Relaxed point defects in HgIn2Te4 (I-4)

Each is one defect in a periodic cell, named by the atoms that it adds and removes. Nearby atoms may have rearranged, and its site needn't be the most stable one. Unless it was free, the lattice is the bulk crystal's, which may come from another functional.

One interstitial Ag atom (AgHg8In16Te32), relaxed in r2SCAN+rVV10 with the lattice free:
57
Lattice="-12.6394 -0.0001 0 -0.0001 -12.6402 0 -18.9584 18.96 12.5355" pbc="T T T"
Te -14.192 -1.574 1.498
Te -4.786 1.54 1.497
Te -14.395 -7.765 1.692
Te -8.102 -7.731 1.688
Te -10.877 -4.941 1.688
Te -4.584 -4.907 1.693
Te -8.115 -1.467 1.695
Te -10.866 1.436 1.694
In -6.393 -3.234 3.048
In -12.588 3.202 3.048
In -12.591 -3.238 3.131
Ag -15.806 -0.015 3.092
In -6.385 3.207 3.129
Te -14.357 -4.96 4.485
Te -8.094 -4.949 4.491
Te -10.917 -1.43 4.485
Te -8.058 1.399 4.485
Te -17.26 4.929 4.484
Te -10.885 4.917 4.491
Te -17.367 -1.633 4.681
Te -14.25 1.601 4.684
Hg -9.485 -3.181 6.239
Hg -9.492 3.149 6.238
In -18.991 6.323 6.226
In -12.626 6.285 6.226
In -12.593 -0.054 6.261
In -19.022 0.02 6.26
Hg -15.937 3.284 6.348
Hg -15.681 9.326 6.347
Te -23.864 1.703 7.969
Te -17.583 1.694 7.996
Te -20.373 4.586 7.959
Te -14.042 4.601 7.986
Te -23.884 8.022 7.96
Te -17.575 8.007 7.986
Te -20.392 10.905 7.969
Te -14.033 10.913 7.997
In -22.129 6.304 9.339
In -15.809 6.302 9.356
In -22.129 12.623 9.357
In -15.808 12.625 9.376
Te -23.838 4.528 10.718
Te -17.512 4.538 10.729
Te -26.747 8.069 10.728
Te -20.419 8.08 10.718
Te -23.847 10.888 10.745
Te -20.41 14.359 10.745
Te -17.526 10.868 10.754
Te -26.729 14.382 10.755
Hg -25.428 6.174 12.365
Hg -18.831 6.433 12.366
In -28.428 9.487 12.489
In -22.093 9.517 12.455
Hg -25.294 12.621 12.475
Hg -18.962 12.628 12.475
In -22.164 15.73 12.455
In -28.468 15.761 12.488
